Relaxed structures from a DFT study of W on Ru's site at the prismatic ⟨a⟩ edge dislocation in Ru (P63/mmc)

They can include metastable forms and reference structures, such as a clean host or a free molecule. Learned potentials proposed many of the starting structures, and made any amorphous part.

The defect in the dipole's cell (Ru647W), relaxed in PBEsol with the first 424 atoms held:
648
Lattice="36.5623 0 0 1.2785 27.9945 0 0 0 8.4954" pbc="T T T"
Ru 33.139 1.44 0.001
Ru 16.396 1.511 0.001
Ru 13.59 1.647 0.001
Ru 35.95 1.571 0.001
Ru 2.203 1.706 0.001
Ru 5.069 1.844 0.001
Ru 10.767 1.772 0.001
Ru 7.897 1.909 0.001
Ru 20.654 3.629 0.001
Ru 28.887 3.576 0.001
Ru 17.89 3.741 0.001
Ru 31.65 3.666 0.001
Ru 34.426 3.784 0.001
Ru 0.657 3.914 0.001
Ru 15.121 3.865 0.001
Ru 12.313 3.998 0.001
Ru 3.474 4.056 0.001
Ru 9.509 4.143 0.001
Ru 6.395 4.243 0.001
Ru 22.066 5.915 0.001
Ru 24.777 5.869 0.001
Ru 27.488 5.876 0.001
Ru 30.207 5.932 0.001
Ru 19.352 6 0.001
Ru 32.933 6.026 0.001
Ru 16.627 6.112 0.001
Ru 35.669 6.143 0.001
Ru 13.882 6.231 0.001
Ru 1.887 6.271 0.001
Ru 4.671 6.44 0
Ru 8.126 6.424 0.002
Ru 11.076 6.373 0.001
Ru 23.445 8.224 0.001
Ru 26.122 8.202 0.002
Ru 28.802 8.229 0.001
Ru 20.774 8.295 0.001
Ru 31.477 8.304 0.001
Ru 18.115 8.397 0.001
Ru 34.137 8.417 0.001
Ru 15.479 8.521 0.001
Ru 36.764 8.554 0.001
Ru 2.775 8.739 0.001
Ru 12.884 8.674 0.001
Ru 5.314 8.927 0
Ru 10.343 8.872 0.001
Ru 7.816 8.973 0
Ru 24.787 10.545 0.002
Ru 27.44 10.544 0.001
Ru 22.142 10.601 0.001
Ru 30.089 10.6 0.002
Ru 19.509 10.702 0.001
Ru 32.725 10.705 0.001
Ru 16.89 10.828 0.001
Ru 35.343 10.842 0.001
Ru 1.378 11.002 0.001
Ru 14.286 10.968 0.001
Ru 11.699 11.111 0
Ru 3.963 11.15 0
Ru 9.12 11.232 0
Ru 6.54 11.268 0
Ru 18.256 13.143 0.001
Ru 33.964 13.14 0.001
Ru 15.657 13.281 0.001
Ru 36.562 13.297 0.001
Ru 2.6 13.446 0.001
Ru 13.059 13.422 0.001
Ru 10.453 13.534 0
Ru 5.211 13.555 0
Ru 7.834 13.588 0
Ru 17.01 15.596 0.001
Ru 35.2 15.591 0.001
Ru 1.245 15.732 0.001
Ru 14.404 15.726 0.001
Ru 3.868 15.844 0.001
Ru 11.784 15.834 0.001
Ru 6.508 15.903 0
Ru 9.151 15.898 0
Ru 15.769 18.034 0.001
Ru 36.43 18.025 0.001
Ru 2.503 18.141 0.001
Ru 13.133 18.141 0.001
Ru 5.159 18.216 0.001
Ru 7.822 18.243 0
Ru 10.483 18.217 0.001
Ru 1.092 20.422 0.001
Ru 14.523 20.439 0.001
Ru 3.776 20.514 0.001
Ru 11.845 20.524 0.001
Ru 6.469 20.566 0.001
Ru 9.158 20.57 0.001
Ru 2.343 22.786 0.001
Ru 13.249 22.813 0.001
Ru 5.077 22.868 0.001
Ru 7.804 22.904 0.001
Ru 10.526 22.884 0.001
Ru 37.432 25.022 0.001
Ru 3.651 25.136 0.001
Ru 14.694 25.067 0.001
Ru 6.417 25.216 0.001
Ru 9.171 25.229 0.001
Ru 11.925 25.176 0.001
Ru 35.924 27.229 0.001
Ru 16.175 27.292 0.001
Ru 2.173 27.36 0.001
Ru 13.38 27.418 0.001
Ru 4.981 27.483 0.001
Ru 10.567 27.534 0.001
Ru 7.786 27.562 0.001
Ru 14.957 0.839 2.125
Ru 34.579 0.771 2.125
Ru 0.827 0.902 2.125
Ru 3.659 1.037 2.125
Ru 12.157 0.965 2.125
Ru 6.496 1.134 2.125
Ru 9.307 1.102 2.125
Ru 19.245 2.928 2.125
Ru 30.288 2.863 2.125
Ru 16.472 3.05 2.125
Ru 33.07 2.978 2.125
Ru 35.86 3.106 2.125
Ru 2.108 3.243 2.125
Ru 13.678 3.187 2.125
Ru 10.872 3.315 2.124
Ru 4.968 3.399 2.125
Ru 7.934 3.515 2.124
Ru 23.413 5.112 2.125
Ru 26.134 5.093 2.125
Ru 28.861 5.13 2.125
Ru 20.689 5.183 2.125
Ru 31.595 5.213 2.125
Ru 17.957 5.288 2.125
Ru 34.339 5.323 2.125
Ru 0.541 5.446 2.125
Ru 15.217 5.404 2.125
Ru 12.43 5.527 2.125
Ru 3.346 5.568 2.125
Ru 6.318 5.638 2.125
Ru 9.603 5.611 2.124
Ru 24.779 7.427 2.125
Ru 27.469 7.432 2.125
Ru 22.092 7.472 2.125
Ru 30.161 7.484 2.125
Ru 19.414 7.556 2.125
Ru 32.845 7.577 2.125
Ru 16.748 7.666 2.125
Ru 35.508 7.695 2.125
Ru 1.57 7.84 2.125
Ru 14.112 7.795 2.125
Ru 4.108 8.04 2.125
Ru 6.596 8.019 2.122
Ru 11.534 7.96 2.124
Ru 9.025 8.075 2.125
Ru 23.453 9.779 2.125
Ru 26.115 9.755 2.125
Ru 28.778 9.782 2.125
Ru 20.803 9.855 2.125
Ru 31.433 9.858 2.125
Ru 18.169 9.961 2.125
Ru 34.069 9.974 2.125
Ru 15.552 10.085 2.125
Ru 36.681 10.11 2.125
Ru 12.957 10.219 2.124
Ru 2.706 10.267 2.124
Ru 5.28 10.43 2.124
Ru 10.38 10.374 2.124
Ru 7.823 10.495 2.124
Ru 19.533 12.269 2.125
Ru 32.691 12.267 2.125
Ru 16.926 12.399 2.125
Ru 35.298 12.409 2.125
Ru 14.328 12.541 2.125
Ru 1.331 12.571 2.125
Ru 3.927 12.704 2.124
Ru 11.735 12.678 2.124
Ru 6.529 12.803 2.124
Ru 9.135 12.777 2.124
Ru 15.679 14.852 2.125
Ru 36.534 14.86 2.125
Ru 2.579 14.997 2.124
Ru 13.073 14.981 2.124
Ru 5.198 15.096 2.124
Ru 7.83 15.126 2.124
Ru 10.457 15.081 2.124
Ru 1.212 17.295 2.125
Ru 14.427 17.294 2.125
Ru 3.847 17.399 2.124
Ru 11.796 17.395 2.124
Ru 6.497 17.454 2.124
Ru 9.149 17.451 2.124
Ru 36.362 19.583 2.125
Ru 2.46 19.695 2.125
Ru 13.163 19.7 2.124
Ru 5.136 19.769 2.124
Ru 7.815 19.795 2.124
Ru 10.493 19.772 2.124
Ru 1.005 21.973 2.125
Ru 14.585 21.995 2.125
Ru 3.73 22.066 2.125
Ru 6.45 22.121 2.124
Ru 9.16 22.127 2.124
Ru 11.872 22.081 2.124
Ru 2.289 24.333 2.125
Ru 5.052 24.422 2.124
Ru 10.537 24.442 2.125
Ru 13.284 24.367 2.125
Ru 7.796 24.463 2.124
Ru 14.748 26.611 2.125
Ru 37.363 26.559 2.125
Ru 3.606 26.682 2.125
Ru 11.949 26.733 2.125
Ru 6.4 26.777 2.125
Ru 9.174 26.795 2.124
Ru 33.139 1.44 4.249
Ru 16.396 1.511 4.249
Ru 13.59 1.647 4.249
Ru 35.95 1.571 4.249
Ru 2.203 1.706 4.249
Ru 5.069 1.844 4.248
Ru 10.767 1.772 4.249
Ru 7.897 1.909 4.248
Ru 20.654 3.629 4.249
Ru 28.887 3.576 4.249
Ru 17.89 3.741 4.249
Ru 31.65 3.666 4.249
Ru 34.426 3.784 4.249
Ru 0.657 3.914 4.249
Ru 15.121 3.864 4.249
Ru 12.313 3.998 4.249
Ru 3.474 4.056 4.248
Ru 9.509 4.143 4.249
Ru 6.395 4.243 4.249
Ru 22.066 5.915 4.249
Ru 24.777 5.869 4.249
Ru 27.488 5.876 4.249
Ru 30.207 5.932 4.249
Ru 19.352 6 4.249
Ru 32.933 6.026 4.249
Ru 16.627 6.112 4.249
Ru 35.669 6.143 4.249
Ru 13.882 6.231 4.248
Ru 1.887 6.271 4.248
Ru 4.671 6.439 4.248
Ru 8.126 6.424 4.25
Ru 11.076 6.373 4.249
Ru 23.445 8.224 4.249
Ru 26.122 8.202 4.249
Ru 28.802 8.229 4.249
Ru 20.774 8.295 4.249
Ru 31.477 8.304 4.249
Ru 18.115 8.397 4.249
Ru 34.137 8.417 4.249
Ru 15.479 8.521 4.249
Ru 36.764 8.554 4.249
Ru 2.775 8.739 4.248
Ru 12.884 8.674 4.248
Ru 5.314 8.927 4.248
Ru 10.343 8.872 4.249
Ru 7.816 8.973 4.247
Ru 24.787 10.545 4.249
Ru 27.44 10.544 4.249
Ru 22.142 10.601 4.249
Ru 30.089 10.6 4.249
Ru 19.509 10.702 4.249
Ru 32.725 10.705 4.249
Ru 16.89 10.828 4.249
Ru 35.343 10.842 4.249
Ru 1.378 11.002 4.248
Ru 14.286 10.968 4.249
Ru 11.699 11.111 4.248
Ru 3.963 11.15 4.248
Ru 9.12 11.232 4.248
Ru 6.54 11.268 4.248
Ru 18.256 13.143 4.249
Ru 33.964 13.14 4.249
Ru 15.657 13.281 4.249
Ru 36.562 13.297 4.249
Ru 2.6 13.446 4.248
Ru 13.059 13.422 4.248
Ru 10.453 13.534 4.248
Ru 5.211 13.555 4.248
Ru 7.834 13.588 4.248
Ru 17.01 15.596 4.249
Ru 35.2 15.591 4.249
Ru 1.245 15.732 4.248
Ru 14.404 15.726 4.248
Ru 3.868 15.844 4.248
Ru 11.784 15.834 4.248
Ru 6.508 15.903 4.248
Ru 9.151 15.898 4.248
Ru 15.769 18.034 4.249
Ru 36.43 18.025 4.249
Ru 2.503 18.141 4.248
Ru 13.133 18.141 4.248
Ru 5.159 18.216 4.248
Ru 7.822 18.243 4.248
Ru 10.483 18.217 4.248
Ru 1.092 20.422 4.249
Ru 14.523 20.439 4.248
Ru 3.776 20.514 4.248
Ru 11.845 20.524 4.248
Ru 6.469 20.566 4.248
Ru 9.158 20.57 4.248
Ru 2.343 22.786 4.249
Ru 13.249 22.813 4.248
Ru 5.077 22.868 4.248
Ru 7.804 22.904 4.248
Ru 10.526 22.884 4.248
Ru 37.432 25.022 4.249
Ru 3.651 25.136 4.249
Ru 14.694 25.067 4.249
Ru 6.417 25.216 4.248
Ru 9.171 25.229 4.248
Ru 11.925 25.176 4.248
Ru 35.924 27.229 4.249
Ru 16.175 27.292 4.249
Ru 2.173 27.36 4.249
Ru 13.38 27.418 4.249
Ru 4.981 27.483 4.249
Ru 10.567 27.534 4.248
Ru 7.786 27.562 4.248
Ru 14.957 0.839 6.372
Ru 34.579 0.771 6.373
Ru 0.827 0.902 6.372
Ru 3.659 1.037 6.372
Ru 12.157 0.965 6.373
Ru 6.496 1.134 6.372
Ru 9.307 1.102 6.372
Ru 19.245 2.928 6.373
Ru 30.288 2.863 6.373
Ru 16.472 3.05 6.373
Ru 33.07 2.978 6.373
Ru 35.86 3.106 6.372
Ru 2.108 3.243 6.372
Ru 13.678 3.187 6.373
Ru 10.872 3.315 6.372
Ru 4.968 3.399 6.372
Ru 7.934 3.515 6.372
Ru 23.413 5.112 6.373
Ru 26.134 5.093 6.373
Ru 28.861 5.13 6.373
Ru 20.689 5.183 6.373
Ru 31.595 5.213 6.373
Ru 17.957 5.288 6.373
Ru 34.339 5.323 6.372
Ru 0.541 5.446 6.372
Ru 15.217 5.404 6.373
Ru 12.43 5.527 6.373
Ru 3.346 5.568 6.373
Ru 6.318 5.638 6.373
Ru 9.602 5.611 6.372
Ru 24.779 7.427 6.373
Ru 27.469 7.432 6.373
Ru 22.092 7.472 6.373
Ru 30.161 7.484 6.373
Ru 19.414 7.556 6.373
Ru 32.845 7.577 6.372
Ru 16.748 7.666 6.373
Ru 35.508 7.695 6.373
Ru 1.57 7.84 6.373
Ru 14.112 7.795 6.372
Ru 4.108 8.04 6.372
Ru 6.596 8.019 6.37
Ru 11.534 7.96 6.372
Ru 9.025 8.075 6.372
Ru 23.453 9.779 6.373
Ru 26.115 9.755 6.373
Ru 28.778 9.782 6.373
Ru 20.803 9.855 6.373
Ru 31.433 9.858 6.373
Ru 18.169 9.961 6.373
Ru 34.069 9.974 6.373
Ru 15.552 10.085 6.372
Ru 36.681 10.11 6.372
Ru 12.957 10.219 6.372
Ru 2.706 10.267 6.372
Ru 5.28 10.43 6.371
Ru 10.38 10.374 6.372
Ru 7.823 10.495 6.371
Ru 19.533 12.269 6.373
Ru 32.691 12.267 6.373
Ru 16.926 12.399 6.372
Ru 35.298 12.409 6.372
Ru 14.328 12.541 6.372
Ru 1.331 12.571 6.372
Ru 3.927 12.704 6.372
Ru 11.735 12.678 6.372
Ru 6.529 12.803 6.371
Ru 9.135 12.777 6.371
Ru 15.679 14.852 6.372
Ru 36.534 14.86 6.372
Ru 2.579 14.997 6.372
Ru 13.073 14.981 6.372
Ru 5.198 15.096 6.371
Ru 7.83 15.126 6.372
Ru 10.457 15.081 6.371
Ru 1.212 17.295 6.372
Ru 14.427 17.294 6.372
Ru 3.847 17.399 6.372
Ru 11.796 17.395 6.372
Ru 6.497 17.454 6.372
Ru 9.149 17.451 6.372
Ru 36.362 19.583 6.372
Ru 2.46 19.695 6.372
Ru 13.163 19.7 6.372
Ru 5.136 19.769 6.372
Ru 7.815 19.795 6.372
Ru 10.493 19.772 6.372
Ru 1.005 21.973 6.372
Ru 14.585 21.995 6.372
Ru 3.73 22.066 6.372
Ru 6.45 22.121 6.372
Ru 9.16 22.127 6.372
Ru 11.872 22.081 6.372
Ru 2.289 24.333 6.372
Ru 5.052 24.422 6.372
Ru 10.537 24.442 6.372
Ru 13.284 24.367 6.372
Ru 7.796 24.463 6.372
Ru 14.748 26.611 6.372
Ru 37.363 26.559 6.372
Ru 3.606 26.682 6.372
Ru 11.949 26.733 6.372
Ru 6.4 26.777 6.372
Ru 9.174 26.795 6.372
Ru 24.767 1.202 0.001
Ru 27.54 1.221 0.002
Ru 21.991 1.261 0.001
Ru 30.334 1.318 0.001
Ru 19.193 1.384 0.001
Ru 26.142 3.533 0.001
Ru 23.401 3.553 0.001
Ru 23.478 12.914 0.001
Ru 26.106 12.87 0.002
Ru 28.739 12.903 0.001
Ru 20.863 13.014 0.001
Ru 31.357 13.002 0.001
Ru 24.801 15.217 0.002
Ru 27.407 15.194 0.002
Ru 22.2 15.316 0.002
Ru 30.01 15.295 0.002
Ru 32.605 15.429 0.001
Ru 19.608 15.452 0.002
Ru 28.655 17.568 0
Ru 31.23 17.734 0.002
Ru 20.977 17.774 0.001
Ru 18.384 17.909 0.001
Ru 33.817 17.889 0.001
Ru 24.906 19.919 0.024
Ru 22.398 20.031 0.001
Ru 27.335 19.973 0.004
Ru 19.822 20.199 0.003
Ru 32.366 20.161 0
Ru 17.188 20.328 0.001
Ru 34.991 20.304 0.001
Ru 27.654 22.355 0.003
Ru 30.598 22.431 0.001
Ru 21.504 22.468 0.003
Ru 18.719 22.591 0.002
Ru 33.404 22.554 0.001
Ru 15.981 22.707 0.001
Ru 36.163 22.676 0.001
Ru 28.986 24.609 0.007
Ru 23.067 24.68 0.001
Ru 20.262 24.807 0.001
Ru 31.834 24.756 0
Ru 17.467 24.945 0.001
Ru 34.645 24.895 0.002
Ru 24.635 26.889 0
Ru 27.444 26.862 -0.001
Ru 21.78 27.029 0.002
Ru 30.291 26.967 0.004
Ru 33.115 27.097 0.001
Ru 18.981 27.156 0.002
Ru 26.153 0.434 2.125
Ru 23.374 0.459 2.125
Ru 28.96 0.518 2.125
Ru 20.561 0.577 2.125
Ru 31.767 0.64 2.125
Ru 17.764 0.704 2.125
Ru 22.015 2.819 2.125
Ru 24.769 2.767 2.125
Ru 27.522 2.782 2.125
Ru 24.786 12.098 2.125
Ru 27.43 12.095 2.125
Ru 22.152 12.162 2.125
Ru 30.069 12.155 2.125
Ru 26.102 14.408 2.126
Ru 28.727 14.443 2.126
Ru 23.483 14.46 2.125
Ru 20.876 14.571 2.125
Ru 31.336 14.552 2.125
Ru 18.278 14.713 2.125
Ru 33.936 14.703 2.125
Ru 27.396 16.729 2.126
Ru 24.813 16.761 2.125
Ru 29.973 16.848 2.126
Ru 22.235 16.88 2.126
Ru 19.649 17.026 2.125
Ru 32.558 16.997 2.125
Ru 17.046 17.166 2.125
Ru 35.156 17.157 2.125
Ru 26.123 19.018 2.126
Ru 23.585 19.111 2.125
Ru 28.624 19.064 2.126
Ru 21.05 19.319 2.126
Ru 31.16 19.265 2.125
Ru 33.734 19.445 2.125
Ru 18.455 19.472 2.125
Ru 15.821 19.598 2.125
Ru 29.291 21.549 2.126
Ru 22.857 21.613 2.125
Ru 25.803 21.565 2.12
Ru 32.057 21.731 2.125
Ru 20.054 21.764 2.125
Ru 17.31 21.882 2.125
Ru 34.834 21.855 2.125
Ru 24.441 23.849 2.124
Ru 27.546 23.758 2.124
Ru 30.471 23.943 2.125
Ru 21.627 23.995 2.124
Ru 18.819 24.131 2.125
Ru 33.286 24.086 2.125
Ru 36.077 24.215 2.125
Ru 16.048 24.254 2.125
Ru 26.044 26.083 2.125
Ru 23.175 26.222 2.125
Ru 28.875 26.16 2.125
Ru 20.35 26.347 2.125
Ru 31.741 26.293 2.125
Ru 34.554 26.429 2.125
Ru 17.543 26.485 2.125
Ru 24.767 1.202 4.249
Ru 27.541 1.221 4.248
Ru 21.991 1.261 4.248
Ru 30.334 1.318 4.249
Ru 19.193 1.384 4.249
Ru 26.142 3.534 4.249
Ru 23.401 3.553 4.249
Ru 23.478 12.914 4.25
Ru 26.106 12.87 4.249
Ru 28.739 12.902 4.25
Ru 20.863 13.014 4.25
Ru 31.357 13.002 4.25
Ru 24.801 15.217 4.249
Ru 27.407 15.194 4.249
Ru 22.2 15.316 4.249
Ru 30.01 15.295 4.25
Ru 32.605 15.429 4.249
Ru 19.608 15.452 4.249
Ru 31.23 17.734 4.249
Ru 20.978 17.774 4.25
Ru 18.384 17.909 4.25
Ru 33.817 17.889 4.249
Ru 24.907 19.92 4.226
Ru 27.336 19.974 4.248
Ru 19.822 20.199 4.247
Ru 32.367 20.161 4.249
Ru 17.188 20.328 4.249
Ru 34.991 20.304 4.249
Ru 27.649 22.356 4.245
Ru 30.599 22.431 4.249
Ru 21.504 22.468 4.247
Ru 18.719 22.591 4.248
Ru 33.404 22.554 4.249
Ru 15.981 22.707 4.249
Ru 36.163 22.676 4.249
Ru 28.985 24.608 4.243
Ru 23.068 24.679 4.249
Ru 20.262 24.807 4.249
Ru 31.834 24.756 4.25
Ru 17.467 24.945 4.248
Ru 34.645 24.895 4.248
Ru 24.635 26.889 4.25
Ru 21.78 27.029 4.247
Ru 30.291 26.966 4.246
Ru 33.115 27.097 4.249
Ru 18.981 27.156 4.248
Ru 26.111 17.5 4.253
Ru 23.554 17.615 4.252
Ru 28.655 17.568 4.251
Ru 22.398 20.031 4.251
Ru 29.827 19.958 4.251
Ru 24.34 22.372 4.257
Ru 26.019 24.472 4.254
Ru 27.443 26.863 4.25
Ru 26.152 0.437 6.373
Ru 23.376 0.46 6.373
Ru 28.96 0.516 6.373
Ru 20.562 0.574 6.373
Ru 31.767 0.64 6.373
Ru 17.764 0.703 6.372
Ru 22.014 2.82 6.373
Ru 24.769 2.768 6.373
Ru 27.523 2.783 6.373
Ru 24.786 12.098 6.373
Ru 27.43 12.095 6.373
Ru 22.152 12.161 6.373
Ru 30.069 12.154 6.373
Ru 26.102 14.408 6.373
Ru 28.725 14.446 6.373
Ru 23.484 14.461 6.373
Ru 20.877 14.572 6.373
Ru 31.336 14.553 6.373
Ru 18.279 14.713 6.373
Ru 33.936 14.703 6.373
Ru 27.396 16.728 6.373
Ru 24.813 16.757 6.373
Ru 22.235 16.885 6.373
Ru 29.972 16.852 6.373
Ru 19.648 17.024 6.373
Ru 32.558 16.997 6.373
Ru 17.046 17.167 6.373
Ru 35.156 17.157 6.373
Ru 26.108 19.035 6.373
Ru 23.596 19.129 6.373
Ru 28.614 19.074 6.373
Ru 21.052 19.321 6.373
Ru 31.158 19.265 6.373
Ru 33.734 19.445 6.373
Ru 18.457 19.473 6.373
Ru 15.822 19.598 6.372
Ru 22.81 21.602 6.372
W 25.929 21.628 6.376
Ru 29.293 21.554 6.372
Ru 32.063 21.732 6.373
Ru 20.052 21.767 6.373
Ru 17.309 21.883 6.373
Ru 34.834 21.856 6.373
Ru 24.432 23.842 6.372
Ru 27.593 23.769 6.372
Ru 30.46 23.946 6.373
Ru 21.63 23.997 6.372
Ru 18.816 24.131 6.372
Ru 33.29 24.086 6.373
Ru 36.075 24.215 6.373
Ru 16.049 24.254 6.373
Ru 26.042 26.083 6.373
Ru 23.169 26.227 6.372
Ru 28.89 26.17 6.373
Ru 20.348 26.349 6.372
Ru 31.739 26.295 6.373
Ru 34.555 26.429 6.373
Ru 17.543 26.485 6.372
Ru 26.11 17.5 8.494
Ru 23.554 17.615 8.494
Ru 29.826 19.959 8.494
Ru 24.335 22.372 8.489
Ru 26.018 24.471 8.492
